Relaxed surfaces of Ag6AlF12 (R-3)

Miller indices refer to the conventional cell with roughly a = 9.8 Å, c = 10.2 Å. A slab's termination, or an adsorbate's site, needn't be the most stable one. Unless it was free, the lattice is the bulk crystal's, which may come from another functional.

A (11-20) slab (18 Ag, 3 Al and 36 F atoms, net moment 9 μB), relaxed in r2SCAN:
57
Lattice="6.4577 0 0 -1.4937 8.4574 0 0 0 28.5952" pbc="T T F"
F 2.456 3.2 7.69
Ag 3.405 5.428 8.113
Ag 0.47 3.444 8.221
F 1.143 5.502 8.179
F 4.748 7.195 8.232
F 6.211 1.367 8.292
F 4.927 3.819 8.603
Ag 3.643 1.66 8.669
F 1.793 0.082 9.22
Al 4.964 8.451 9.469
F 3.145 8.419 9.761
Ag 1.28 6.679 10.073
F 0.37 4.371 10.564
F -1.221 7.141 10.741
F 3.258 2.743 10.826
F 0.081 1.177 10.854
Ag 4.732 4.734 10.896
F 2.739 5.453 11.262
Ag 1.357 3.08 11.877
Ag 4.342 1.206 11.999
F 1.378 7.574 12.129
Ag -0.603 8.017 12.82
F 5.719 3.109 12.856
F 2.335 1.724 13.186
F 5.223 5.601 13.204
Ag 2.779 6.072 13.357
F 3.849 8.453 13.538
F 1.018 4.522 13.999
Al -0.747 4.229 14.298
F 3.946 3.936 14.596
F 1.115 0.004 15.057
Ag 2.185 2.385 15.238
F -0.259 2.857 15.391
F 2.629 6.733 15.409
F -0.755 5.348 15.74
Ag 5.567 0.44 15.775
F 3.586 0.883 16.466
Ag 0.622 7.251 16.596
Ag 3.607 5.377 16.719
F 2.225 3.005 17.333
Ag 0.232 3.723 17.699
F 4.883 7.281 17.741
F 1.706 5.715 17.769
F 6.185 1.316 17.854
F 4.594 4.086 18.031
Ag 3.684 1.778 18.522
F 1.819 0.038 18.834
Al 0 0.007 19.126
F 3.171 8.375 19.376
Ag 1.321 6.797 19.926
F 0.037 4.638 19.992
F -1.247 7.09 20.304
F 0.216 1.262 20.363
F 3.822 2.955 20.416
Ag 4.494 5.013 20.374
Ag 1.559 3.03 20.482
F 2.508 5.257 20.905

A (10-11) slab (12 Ag, 2 Al and 24 F atoms, net moment 6 μB), relaxed in r2SCAN:
38
Lattice="6.4577 0 0 -0.7468 6.4144 0 0 0 26.1993" pbc="T T F"
F 1.512 5.253 7.242
Ag 1.2 0.589 7.644
F 0.442 2.576 7.647
Ag 4.864 2.192 8.186
F 4.902 6.11 8.197
F 2.861 1.693 8.393
Ag 1.536 4.06 8.927
F 5.288 3.947 9.609
F 3.107 5.324 9.934
Al 4.916 5.67 9.961
F 0.228 6.007 10.051
F 5.267 0.972 10.366
F 1.43 2.935 10.694
Ag 2.824 1.065 10.771
F 4.866 5.233 11.736
Ag 5.956 2.769 11.77
F 3.832 2.57 12.444
Ag 2.857 4.47 12.504
F 1.847 6.374 12.83
F 0.876 3.938 13.369
Ag -0.134 5.843 13.695
F 6.096 1.327 13.756
Ag 3.972 1.129 14.429
F 4.315 5.08 14.464
Ag 0.647 2.833 15.429
F 2.04 0.963 15.505
F 4.661 2.925 15.833
F 2.496 4.306 16.149
Al 4.266 4.642 16.238
F -0.383 4.988 16.265
F 3.893 6.365 16.59
Ag 1.188 6.252 17.272
F 0.609 2.205 17.807
Ag 5.064 1.706 18.014
F 4.28 4.202 18.003
F 3.028 1.322 18.552
Ag 2.271 3.309 18.556
F 1.212 5.06 18.957

A (01-12) slab (18 Ag, 3 Al and 36 F atoms, net moment 9 μB), relaxed in r2SCAN:
57
Lattice="6.4577 0 0 0 9.6462 0 0 0 27.9349" pbc="T T F"
F 1.554 1.161 7.309
Ag 1.465 8.95 8.148
F 5.56 8.496 8.483
Ag 0.685 2.493 8.703
F 4.958 1.423 8.758
F 1.44 7.002 8.886
Ag 5.889 6.347 9.289
F 3.268 9.236 9.523
F 6.221 4.211 9.58
F 3.917 5.537 9.689
Al 5.016 9.628 9.818
F 0.299 0.32 10.171
Ag 4.186 3.276 10.153
F 2.025 2.922 10.743
Ag 2.911 6.993 10.832
F 5.037 8.167 10.929
F 4.497 1.045 11.209
F 0.861 6.019 11.473
Ag 2.127 0.848 11.586
Ag 0.703 4.027 12.194
F 2.018 8.392 12.151
F 4.466 3.622 12.625
F 4.053 6.195 12.798
Ag 6.347 7.435 12.788
F 0.682 2.075 13.083
Ag 5.094 1.521 13.582
F 3.077 0.719 13.957
F 2.413 4.535 13.979
Al 4.217 4.823 13.967
F 6.022 5.111 13.956
F 5.357 8.927 13.977
Ag 3.34 8.125 14.353
F 1.295 7.571 14.852
Ag 2.088 2.212 15.147
F 4.382 3.451 15.137
F 3.969 6.024 15.31
Ag 1.273 5.619 15.741
F 6.416 1.254 15.783
Ag 6.308 8.798 16.349
F 1.115 3.628 16.462
F 3.938 8.602 16.726
F 3.397 1.479 17.006
Ag 5.523 2.653 17.103
F 6.409 6.724 17.192
Ag 4.249 6.37 17.782
F 1.678 9.326 17.764
Al 3.418 0.018 18.117
F 4.517 4.11 18.246
F 5.167 0.41 18.411
F 2.213 5.436 18.355
Ag 2.545 3.299 18.646
F 0.537 2.644 19.049
Ag 1.292 7.153 19.232
F 3.477 8.224 19.177
F 2.874 1.15 19.452
Ag 0.511 0.696 19.787
F 0.423 8.485 20.626

A (10-14) slab (30 Ag, 5 Al and 60 F atoms, net moment 15 μB), relaxed in r2SCAN with the first 37 atoms held:
95
Lattice="9.6462 0 0 0 11.6083 0 0 0 26.6903" pbc="T T F"
Ag 8.16 6.21 11.346
F 3.593 9.25 11.537
F 3.632 4.078 11.699
Ag 2.274 7.52 11.731
F 6.224 4.426 11.801
F 0.755 5.975 11.833
Ag 5.612 8.535 11.883
F 6.808 10.505 11.905
F 0.209 0.51 11.956
F 4.614 6.406 12.382
F 7.661 8.02 12.433
F 4.069 0.941 12.505
F 8.245 2.49 12.537
Ag 8.858 9.99 12.455
F 1.191 2.838 12.639
Ag 2.549 11.004 12.607
F 1.23 9.274 12.801
Ag 6.309 0.706 12.992
Al 0 1.662 13.345
Ag 3.337 2.617 13.698
F 8.416 5.658 13.889
F 8.455 0.486 14.051
Ag 7.098 3.928 14.083
F 1.401 0.834 14.153
F 5.578 2.383 14.185
Ag 0.788 4.942 14.235
F 1.985 6.912 14.257
F 5.033 8.526 14.308
F 9.437 2.814 14.735
F 2.838 4.427 14.785
Ag 4.035 6.397 14.808
F 8.892 8.957 14.857
F 3.422 10.506 14.889
Ag 7.372 7.412 14.96
F 6.015 10.854 14.991
F 6.053 5.682 15.153
Ag 1.486 8.722 15.344
F 7.123 6.275 7.325
F 0.238 7.798 7.334
F 4.395 8.06 7.646
F 8.277 9.844 7.896
Ag 9.025 5.81 7.958
Ag 2.705 6.767 7.967
F 1.271 10.127 8.017
F 1.29 5.173 8.397
Ag 6.422 7.956 8.35
Al 0.034 8.999 8.667
Ag 3.354 9.68 8.952
F 8.518 1.326 9.26
Ag 7.193 11.19 9.343
F 8.414 7.889 9.439
F 5.638 9.67 9.379
Ag 0.859 0.527 9.548
F 1.847 2.449 9.551
F 5.023 4.056 9.626
F 1.336 8.147 9.587
F 8.58 4.641 9.801
F 2.948 0.043 9.971
Ag 3.971 2.052 10.109
F 9.468 10.17 10.071
F 3.434 6.103 10.191
F 5.979 1.157 10.296
Ag 7.29 2.951 10.263
F 6.01 6.441 10.299
Ag 1.432 4.278 10.602
Al 4.823 5.244 10.983
Al 4.823 9.688 15.707
Ag 8.215 10.654 16.089
Ag 2.357 0.373 16.427
F 3.667 2.166 16.395
F 3.637 8.491 16.391
F 6.213 8.829 16.5
Ag 5.675 1.272 16.581
F 0.178 4.762 16.619
F 6.698 3.281 16.719
F 1.066 10.291 16.889
F 7.799 0.874 17.14
Ag 8.787 2.797 17.142
F 8.31 6.785 17.103
F 4.623 10.876 17.065
Ag 2.453 3.742 17.347
F 4.009 5.262 17.311
F 1.233 7.043 17.251
F 1.128 1.998 17.43
Ag 6.292 5.252 17.739
Al 9.612 5.933 18.023
Ag 3.224 6.976 18.34
F 8.356 9.759 18.294
F 8.375 4.805 18.674
Ag 6.941 8.165 18.723
Ag 0.621 9.122 18.732
F 1.369 5.088 18.794
F 5.251 6.872 19.044
F 9.409 7.134 19.356
F 2.524 8.657 19.365

A (21-31) slab (24 Ag, 4 Al and 48 F atoms, net moment 12 μB), relaxed in r2SCAN with the first 32 atoms held:
76
Lattice="6.4577 0 0 -2.2405 13.572 0 0 0 25.9864" pbc="T T F"
F 1.45 5.935 10.772
F 5.42 3.915 10.853
F 1.055 2.418 11.335
Ag 2.875 8.07 11.274
Ag 2.816 4.183 11.386
Ag -0.582 6.295 11.443
Al 5.711 2.239 11.49
Ag 3.305 11.754 11.538
Ag 2.148 0.294 11.595
F 3.909 2.059 11.646
Ag -0.151 9.979 11.707
F 6.002 0.562 12.128
F 1.274 12.114 12.208
F 3.858 6.412 12.27
F 0.893 8.208 12.444
F 4.196 9.56 12.775
F 5.733 2.822 13.211
F 2.577 4.174 13.543
F -0.388 5.97 13.716
F 2.197 0.269 13.778
F 3.926 11.82 13.859
Ag 3.621 2.404 14.28
F -0.439 10.323 14.34
Ag 0.165 0.628 14.448
Ag 1.322 12.088 14.392
Ag 4.052 6.088 14.544
Al 4.217 10.144 14.496
Ag 0.655 8.2 14.6
Ag 0.596 4.312 14.712
F 2.416 9.965 14.652
F 4.508 8.468 15.133
F 2.02 6.447 15.214
F 0.001 0.183 7.557
F 3.681 2.004 7.666
F 0.234 3.729 7.816
F 0.682 11.49 7.819
F 0.042 7.904 7.886
F 4.568 9.541 7.968
Ag 2.015 9.771 8.179
F 3.154 7.579 8.28
Ag 4.443 0.119 8.353
Ag 1.231 5.825 8.436
Ag -1.292 11.846 8.398
Ag 1.354 1.955 8.493
Ag 4.707 3.778 8.504
Al 4.877 7.894 8.532
F 5.107 6.127 8.85
F 2.747 4.141 9.17
F 3.136 11.928 9.222
F 2.481 0.274 9.407
F 5.685 1.653 9.797
F 5.001 8.304 10.226
F 1.764 9.763 10.53
F -1.123 11.639 10.793
F 4.594 0.744 15.194
F 1.707 2.62 15.456
F 4.927 4.079 15.76
F 4.243 10.73 16.189
F 0.989 12.109 16.58
F 0.335 0.455 16.765
F 0.723 8.242 16.816
F 4.822 6.255 17.137
Al 5.051 4.489 17.454
Ag -1.236 8.604 17.482
Ag 2.117 10.428 17.494
Ag 4.762 0.537 17.588
Ag 2.24 6.557 17.551
Ag -0.972 12.263 17.633
F 0.317 4.804 17.707
Ag 1.455 2.612 17.807
F 5.36 2.841 18.019
F 3.429 4.479 18.1
F 2.788 0.892 18.167
F 3.236 8.653 18.171
F -0.211 10.378 18.32
F 3.469 12.2 18.429

A (11-23) slab (24 Ag, 4 Al and 48 F atoms, net moment 10 μB), relaxed in r2SCAN with the first 28 atoms held:
76
Lattice="6.4577 0 0 0.7468 15.0746 0 0 0 25.327" pbc="T T F"
Ag 4.052 0.703 10.664
F 3.858 2.995 10.808
F 5.42 13.47 10.913
F 2.02 0.063 11.075
Ag 2.816 12.96 11.222
F 4.942 8.556 11.28
F 2.577 10.809 11.383
Ag 0.596 9.654 11.613
F 3.163 6.717 11.831
Al 4.964 6.886 11.998
F 6.765 7.056 12.164
Ag 2.875 4.119 12.382
F 0.893 2.964 12.612
F 4.986 5.217 12.715
Ag 0.655 0.813 12.773
F 1.45 13.71 12.92
F 4.508 0.303 13.083
F 6.07 10.778 13.187
Ag 5.876 13.07 13.332
Ag 4.052 9.962 13.37
F 3.858 12.254 13.514
F 4.673 7.654 13.619
F 2.02 9.322 13.781
Ag 2.069 7.144 13.928
F 4.196 2.74 13.986
F 1.83 4.993 14.089
Ag 6.307 3.838 14.319
F 2.416 0.901 14.537
F 2.118 14.485 7.116
Ag 2.182 12.463 7.487
F 2.126 10.412 7.729
F 6.183 11.866 7.734
F 6.735 7.32 7.864
Ag 4.826 6.593 8.043
Ag 6.606 9.574 7.974
F 5.096 4.548 8.092
F 4.54 8.666 8.112
F 2.876 6.066 8.402
Ag 2.96 3.728 8.565
F 5.919 14.373 8.614
Ag 0.59 0.435 8.747
F 2.253 1.693 8.761
F 3.992 12.612 9.012
Al 5.785 12.69 9.305
Ag 3.617 9.946 9.635
F 1.091 12.765 9.652
F 1.635 8.725 9.95
Ag 1.426 6.627 10.036
F 5.656 11.024 10.057
F 1.403 4.525 10.227
F 6.057 1.527 10.308
F 5.278 6.114 10.403
Ag 5.849 3.813 10.483
Al 4.195 1.076 14.709
F 5.999 1.213 14.878
F 1.05 12.195 15.156
Ag 2.88 13.403 15.196
F 4.95 14.472 15.445
Ag 0.703 10.107 15.454
F 0.691 7.916 15.748
F 4.595 9.606 15.729
F 5.271 4.82 15.921
Ag 5.023 7.142 15.963
Ag 3.328 4.024 16.156
F 3.915 1.875 16.326
F 1.363 3.383 16.419
F 3.002 6.112 16.486
Ag 1.223 1.282 16.624
F 1.717 14.275 16.935
Ag 6.291 13.133 17.028
F 2.567 10.372 17.077
F 4.225 12.183 17.168
Al 4.333 10.435 17.252
Ag 2.398 8.059 17.387
F 6.097 10.646 17.446
F 4.254 9.162 18.418

A (2-1-13) slab (24 Ag, 4 Al and 48 F atoms, net moment 12 μB), relaxed in r2SCAN:
76
Lattice="6.4577 0 0 -0.7468 15.0746 0 0 0 28.0816" pbc="T T F"
F 0.532 8.716 7.446
Ag -0.292 10.291 8.528
Ag 0.604 7.055 8.674
F 4.181 9.264 8.68
F 4.655 6.698 9.111
F 5.489 12.13 9.375
F 1.436 10.961 9.554
Ag 3.425 11.566 9.673
F 0.58 5.339 9.861
F 2.403 7.812 9.908
F 0.429 14.659 9.972
Al 4.171 8.148 10.111
F 5.924 8.477 10.399
Ag 5.042 4.88 10.469
Ag -0.041 1.03 10.938
F 3.085 4.252 11.146
Ag 0.213 12.947 11.062
F 3.751 9.559 11.177
F 4.177 0.086 11.265
F 5.382 2.886 11.311
F 4.113 7.028 11.549
Ag 1.369 9.471 11.56
F 3.793 12.606 11.69
Ag 2.023 5.998 11.864
Ag 3.39 2.22 12.095
F -0.008 11.233 12.239
F 1.644 13.75 12.568
F 0.001 5.165 12.657
Al 3.478 14.07 12.688
F 1.308 1.991 12.767
F 5.244 14.346 12.857
F 1.022 7.629 12.979
Ag 4.495 10.697 13.169
Ag 5.505 6.843 13.571
F 3.79 0.42 13.734
F 2.364 10.187 13.713
Ag -0.131 3.393 13.9
F 3.498 5.777 13.931
Ag 1.361 0.281 14.181
F 3.442 12.972 14.15
F 3.898 3.254 14.348
F 4.577 8.562 14.369
Ag 1.436 11.905 14.511
Ag 2.445 8.051 14.913
F -0.539 11.12 15.102
F 1.696 4.403 15.225
F -0.078 1.683 15.314
Al 3.462 4.679 15.394
F 0.482 13.584 15.424
F 5.297 4.999 15.514
F 0.491 7.515 15.842
Ag 4.297 1.454 15.986
Ag 4.918 12.75 16.218
F 3.147 6.143 16.392
Ag 5.572 9.278 16.522
F 2.828 11.721 16.533
F 2.306 0.788 16.77
F 3.51 3.588 16.817
F 3.19 9.19 16.905
F 3.856 14.497 16.936
Ag 0.27 5.802 17.019
Ag 1.271 2.644 17.143
Ag 1.899 13.869 17.612
F 1.017 10.271 17.683
Al 2.77 10.6 17.971
F 0.054 4.089 18.109
F 4.537 10.936 18.174
F -0.097 13.409 18.221
Ag 3.516 7.183 18.409
F 5.505 7.788 18.528
F 1.452 6.619 18.707
F 2.286 12.051 18.971
F 2.76 9.484 19.401
Ag -0.121 11.694 19.408
Ag 0.775 8.458 19.553
F -0.049 10.033 20.635

A (3-2-12) slab (24 Ag, 4 Al and 48 F atoms, net moment 8 μB), relaxed in r2SCAN with the first 26 atoms held:
76
Lattice="8.5883 0 0 1.1231 11.5538 0 0 0 25.1282" pbc="T T F"
Ag 4.662 3.677 11.088
Ag 6.331 7.313 11.138
Ag 7.982 10.389 11.103
Al 3.171 0.527 11.237
Ag 1.134 5.294 11.336
Ag 8.071 2.218 11.371
Ag 2.803 8.93 11.386
F 1.8 1.492 11.937
F 4.307 1.574 12.194
F 1.922 7.036 12.361
F 7.064 8.926 12.415
F 7.668 5.715 12.509
F 7.322 0.552 12.569
F 3.314 4.528 12.56
F 4.091 10.918 12.619
F 4.696 7.708 12.713
F 1.249 9.598 12.767
F 6.33 3.506 12.935
F 8.836 3.588 13.191
Ag 8.957 7.704 13.743
Ag 2.565 2.862 13.757
Ag 2.037 11.34 13.793
Al 7.465 4.553 13.891
Ag 5.974 1.403 14.04
Ag 3.777 6.245 14.026
Ag 5.428 9.321 13.99
F 8.963 9.099 7.417
F 5.852 11.419 7.397
F 1.09 1.052 7.675
F 8.872 3.821 7.658
F 7.627 6.819 7.73
F 1.566 6.996 8.389
Ag 1.551 10.752 8.408
Ag 1.777 2.721 8.572
Ag 7.253 4.883 8.62
Ag 5.134 9.91 8.603
Ag 5.638 1.262 8.676
Al 8.645 7.929 8.686
Ag 3.416 6.381 9.301
F 7.171 8.885 9.298
F 2.758 4.354 9.429
F 6.221 3.153 9.539
F 4.216 8.358 9.707
F 3.283 1.7 9.794
F 5.473 5.735 9.806
F 1.018 9.044 9.829
F 7.553 0.548 9.902
F 8.34 6.835 10.14
F 8.792 3.781 10.24
F 3.187 11.036 10.249
F 5.714 11.199 10.573
F 6.045 5.435 14.555
F 1.844 1.299 14.888
F 8.572 5.598 14.879
F 3.42 9.799 14.988
F 3.083 4.532 15.226
F 7.353 3.38 15.334
F 2.153 7.59 15.299
F 6.286 10.899 15.322
F 7.543 8.276 15.421
F 4.415 1.927 15.59
F 7.878 0.726 15.699
F 4.588 7.749 15.831
Ag 8.344 10.253 15.827
Al 3.114 8.705 16.442
Ag 3.383 0.197 16.508
Ag 4.998 3.818 16.452
Ag 6.625 6.723 16.525
Ag 0.271 2.359 16.556
Ag 1.62 5.881 16.72
F 1.605 9.638 16.739
F 4.132 9.815 17.398
F 1.765 1.259 17.47
F 0.957 4.028 17.453
F 5.908 5.215 17.731
F 2.797 7.535 17.712
